Relaxed crystal structures

MnNiSi (P63/mmc), relaxed in r2SCAN:
{"group": "P6_3/mmc", "cell": {"a": 3.954, "c": 5.276}, "sites": [["Mn", "2a", 0, 0, 0], ["Ni", "2d", "1/3", "2/3", 0.75], ["Si", "2c", "1/3", "2/3", 0.25]]}

FeNi2Si2 (P-3m1), relaxed in r2SCAN:
{"group": "P-3m1", "cell": {"a": 3.849, "c": 4.705}, "sites": [["Fe", "1a", 0, 0, 0], ["Si", "2d", "1/3", "2/3", 0.186], ["Ni", "2d", "1/3", "2/3", 0.6706]]}

CoNi3Si2 (P-3m1), relaxed in r2SCAN:
{"group": "P-3m1", "cell": {"a": 3.866, "c": 4.926}, "sites": [["Co", "1a", 0, 0, 0], ["Ni", "1b", 0, 0, 0.5], ["Si", "2d", "1/3", "2/3", 0.2301], ["Ni", "2d", "1/3", "2/3", 0.7319]]}

CoNi4Si (Amm2), relaxed in r2SCAN:
{"group": "Amm2", "cell": {"a": 3.428, "b": 3.535, "c": 10.433}, "sites": [["Si", "2a", 0, 0, 0], ["Ni", "2a", 0, 0, 0.3387], ["Ni", "2a", 0, 0, 0.667], ["Ni", "2b", 0.5, 0, 0.5042], ["Ni", "2b", 0.5, 0, 0.8384], ["Co", "2b", 0.5, 0, 0.1711]]}

FeNi3Si2 (P-3m1), relaxed in r2SCAN:
{"group": "P-3m1", "cell": {"a": 3.887, "c": 4.977}, "sites": [["Fe", "1a", 0, 0, 0], ["Ni", "1b", 0, 0, 0.5], ["Si", "2d", "1/3", "2/3", 0.2335], ["Ni", "2d", "1/3", "2/3", 0.7258]]}
